Relaxed point defects in BeCdGe2As4 (I-4)

Each is one defect in a periodic cell, named by the atoms that it adds and removes. Nearby atoms may have rearranged, and its site needn't be the most stable one. Unless it was free, the lattice is the bulk crystal's, which may come from another functional.

One interstitial Pd atom (As24Be6Cd6Ge12Pd, charge +2), relaxed in r2SCAN:
49
Lattice="2.8302 -8.4907 -5.6013 2.8302 8.4907 -5.6013 8.4907 -2.8302 5.6013" pbc="T T T"
Cd 5.63 -2.84 -8.422
Ge 8.468 -0.003 -8.417
As 7.188 -4.258 -6.899
As 4.058 -1.416 -6.892
As 9.724 -1.444 -6.896
As 7.211 1.413 -6.882
As 4.131 4.261 -6.931
Be 8.4 -2.826 -5.654
Be 2.972 2.743 -5.726
Ge 5.664 -5.651 -5.584
Be 14.121 -2.843 -5.575
Ge 5.659 -0.018 -5.626
Ge 11.258 -0.038 -5.598
Be 8.467 2.827 -5.589
Be 2.846 -2.806 -5.545
As 7.077 -7.218 -4.294
As 4.256 -4.104 -4.292
As 9.843 -4.064 -4.315
As 7.075 -1.55 -4.311
As 12.722 -1.548 -4.308
As 4.229 1.512 -4.316
As 9.883 1.563 -4.319
As 7.058 4.119 -4.321
As 4.232 7.197 -4.317
Pd 11.09 -6.042 -3.266
Cd 2.845 -5.676 -2.817
Ge 5.667 -2.816 -2.802
Ge 11.282 -2.79 -2.819
Cd 8.482 0.01 -2.813
Ge 5.625 2.842 -2.849
Cd 8.473 5.662 -2.804
Cd 8.399 -5.652 -2.725
Cd 2.816 0.025 -2.742
As 4.401 -1.395 -1.263
As 10.029 -1.387 -1.285
As 6.884 1.416 -1.32
As 10.049 4.255 -1.291
As 10.08 -7.106 -1.163
As 6.897 -4.221 -1.228
As 1.239 1.427 -1.206
Ge 8.475 2.817 -0.123
Ge 2.827 -2.82 -0.022
Ge 8.502 -2.822 0.001
Be 5.672 0.009 0.009
As 10.05 1.189 1.148
As 9.906 -4.349 1.318
As 7.068 -1.298 1.283
Ge 8.58 -0.061 2.705
Ge 8.486 -5.657 2.775

One interstitial Pd atom (As24Be6Cd6Ge12Pd, charge +4), loosely relaxed in r2SCAN:
49
Lattice="2.8302 -8.4907 -5.6013 2.8302 8.4907 -5.6013 8.4907 -2.8302 5.6013" pbc="T T T"
Cd 5.681 -2.825 -8.352
Ge 8.466 -0.019 -8.389
As 7.208 -4.273 -6.855
As 9.726 -1.47 -6.864
As 4.105 -1.354 -6.894
As 7.238 1.449 -6.888
As 4.093 4.295 -6.897
Be 2.955 2.738 -5.685
Ge 5.672 -5.671 -5.558
Be 8.404 -2.869 -5.571
Be 2.876 -2.796 -5.582
Ge 5.699 0.032 -5.627
Ge 11.192 0.013 -5.599
Be 14.108 -2.811 -5.542
As 7.097 -7.259 -4.278
As 4.261 -4.088 -4.298
As 9.95 -4.07 -4.272
As 7.089 -1.51 -4.302
As 12.741 -1.437 -4.315
As 4.256 1.52 -4.302
As 9.866 1.626 -4.312
As 7.063 4.147 -4.317
As 4.223 7.222 -4.295
Pd 10.999 -6.104 -3.267
Cd 2.862 -5.613 -2.77
Ge 5.66 -2.77 -2.822
Ge 11.341 -2.727 -2.805
Cd 2.847 0.001 -2.776
Cd 8.505 0.032 -2.814
Ge 5.648 2.855 -2.845
Cd 8.34 -5.677 -2.704
As 6.896 -4.178 -1.256
As 4.398 -1.384 -1.251
As 10.032 -1.357 -1.283
As 6.89 1.416 -1.322
As 10.066 4.298 -1.284
As 10.188 -7.17 -1.177
As 1.3 1.372 -1.201
Ge 8.517 2.791 -0.159
Be 5.639 -5.622 0.001
Ge 2.819 -2.801 -0.006
Ge 8.524 -2.826 -0.026
Be 5.691 -0.005 0.009
As 10.092 1.25 1.21
As 9.938 -4.347 1.274
As 7.091 -1.309 1.265
Ge 8.578 -0.121 2.728
Ge 8.505 -5.623 2.768
Cd 5.653 -2.813 2.795

One interstitial Pd atom (As24Be6Cd6Ge12Pd), loosely relaxed in r2SCAN:
49
Lattice="2.8302 -8.4907 -5.6013 2.8302 8.4907 -5.6013 8.4907 -2.8302 5.6013" pbc="T T T"
Cd 5.655 -2.832 -8.461
Ge 8.467 -0.027 -8.41
As 7.173 -4.263 -6.935
As 4.127 -1.426 -6.918
As 7.227 1.417 -6.909
As 4.111 4.222 -6.919
As 9.627 -1.544 -6.82
Ge 5.587 -5.636 -5.662
Be 2.86 -2.742 -5.565
Ge 5.674 -0.009 -5.631
Ge 11.304 -0.04 -5.558
Be 2.849 2.805 -5.629
Be 8.496 2.813 -5.604
Be 8.391 -2.969 -5.533
As 7.007 -7.197 -4.406
As 4.238 7.203 -4.365
As 4.22 -4.092 -4.327
As 9.932 -4.148 -4.34
As 7.054 -1.586 -4.318
As 12.748 -1.587 -4.327
As 4.254 1.532 -4.341
As 9.903 1.537 -4.316
As 7.067 4.091 -4.343
Cd 2.835 -5.682 -2.823
Cd 8.485 -5.653 -2.84
Ge 5.643 -2.844 -2.787
Ge 11.324 -2.849 -2.812
Cd 2.839 -0.004 -2.816
Cd 8.483 -0.028 -2.82
Ge 5.656 2.817 -2.815
Ge 11.323 2.817 -2.807
Cd 8.46 5.646 -2.812
Pd 8.321 -8.435 -2.405
As 10.143 -7.033 -1.27
As 6.927 -4.277 -1.308
As 4.376 -1.42 -1.295
As 10.048 -1.43 -1.314
As 1.251 1.391 -1.33
As 6.931 1.396 -1.318
As 10.042 4.243 -1.326
Ge 2.82 -2.845 -0.027
Ge 8.477 -2.846 -0.028
Be 5.64 0.013 -0.009
Ge 8.502 2.804 -0.048
As 9.932 1.259 1.225
As 9.889 -4.376 1.282
As 7.078 -1.261 1.253
Ge 8.522 0.019 2.771
Be 8.486 -2.849 5.573

One interstitial Pd atom (As24Be6Cd6Ge12Pd, charge +1, atomic moments summing to 0.6 μB), relaxed in r2SCAN:
49
Lattice="2.8302 -8.4907 -5.6013 2.8302 8.4907 -5.6013 8.4907 -2.8302 5.6013" pbc="T T T"
Cd 5.626 -2.849 -8.445
Ge 8.471 -0.001 -8.402
As 7.174 -4.25 -6.906
As 9.723 -1.452 -6.898
As 4.068 -1.42 -6.902
As 7.208 1.419 -6.888
As 4.136 4.253 -6.926
Be 2.97 2.738 -5.706
Ge 5.658 -5.657 -5.587
Be 2.826 -2.807 -5.556
Be 8.398 -2.835 -5.638
Be 14.128 -2.825 -5.58
Ge 5.665 -0.02 -5.618
Ge 11.233 -0.028 -5.587
Be 8.467 2.836 -5.585
As 7.074 -7.219 -4.296
As 4.255 -4.097 -4.303
As 9.864 -4.055 -4.34
As 7.069 -1.564 -4.312
As 12.71 -1.545 -4.318
As 4.249 1.515 -4.317
As 9.873 1.569 -4.304
As 7.048 4.115 -4.321
As 4.23 7.214 -4.317
Pd 11.137 -6.011 -3.251
Cd 2.841 -5.675 -2.829
Ge 5.663 -2.823 -2.787
Ge 11.286 -2.795 -2.811
Cd 2.826 0.009 -2.766
Cd 8.465 0.002 -2.81
Ge 5.627 2.84 -2.824
Cd 8.427 -5.656 -2.742
As 4.395 -1.399 -1.268
As 10.029 -1.387 -1.292
As 6.894 1.413 -1.316
As 10.051 4.273 -1.307
As 10.059 -7.128 -1.165
As 6.916 -4.233 -1.242
As 1.268 1.409 -1.236
Ge 8.495 2.816 -0.113
Ge 2.82 -2.816 -0.01
Ge 8.497 -2.816 0.006
Be 5.666 0.012 0.016
As 10.03 1.168 1.135
As 9.901 -4.361 1.309
As 7.073 -1.28 1.287
Ge 8.487 -5.656 2.798
Cd 5.643 -2.826 2.786
Ge 8.547 -0.041 2.758

One interstitial Pd atom (As24Be6Cd6Ge12Pd, charge +3, atomic moments summing to 0.6 μB), loosely relaxed in r2SCAN:
49
Lattice="2.8302 -8.4907 -5.6013 2.8302 8.4907 -5.6013 8.4907 -2.8302 5.6013" pbc="T T T"
Cd 5.65 -2.82 -8.388
Ge 8.463 -0.02 -8.414
As 7.189 -4.274 -6.89
As 9.721 -1.469 -6.885
As 4.067 -1.392 -6.888
As 7.221 1.418 -6.893
As 4.115 4.265 -6.918
Be 2.968 2.744 -5.7
Ge 5.655 -5.666 -5.587
Be 2.852 -2.801 -5.553
Be 8.382 -2.847 -5.621
Be 14.111 -2.838 -5.57
Ge 5.669 0.003 -5.629
Ge 11.215 -0.021 -5.606
Be 8.465 2.837 -5.605
As 7.079 -7.24 -4.304
As 4.253 -4.106 -4.3
As 9.891 -4.063 -4.296
As 7.069 -1.537 -4.311
As 12.721 -1.508 -4.322
As 4.239 1.513 -4.308
As 9.87 1.582 -4.319
As 7.06 4.123 -4.33
As 4.226 7.199 -4.318
Pd 11.046 -6.05 -3.266
Ge 5.636 2.845 -2.853
Cd 2.848 -5.657 -2.802
Ge 5.654 -2.8 -2.816
Ge 11.299 -2.755 -2.8
Cd 2.825 0.009 -2.763
Cd 8.488 0.006 -2.819
Cd 8.47 5.66 -2.813
Cd 8.361 -5.697 -2.708
As 6.898 -4.204 -1.252
As 4.394 -1.395 -1.265
As 10.024 -1.366 -1.271
As 6.884 1.406 -1.33
As 10.048 4.266 -1.295
As 10.13 -7.133 -1.17
As 1.254 1.397 -1.218
Ge 8.494 2.784 -0.149
Ge 2.823 -2.817 -0.024
Ge 8.505 -2.827 -0.01
Be 5.671 -0.003 0.001
As 10.063 1.218 1.186
As 9.909 -4.354 1.303
As 7.067 -1.306 1.273
Ge 8.566 -0.087 2.712
Ge 8.488 -5.655 2.774
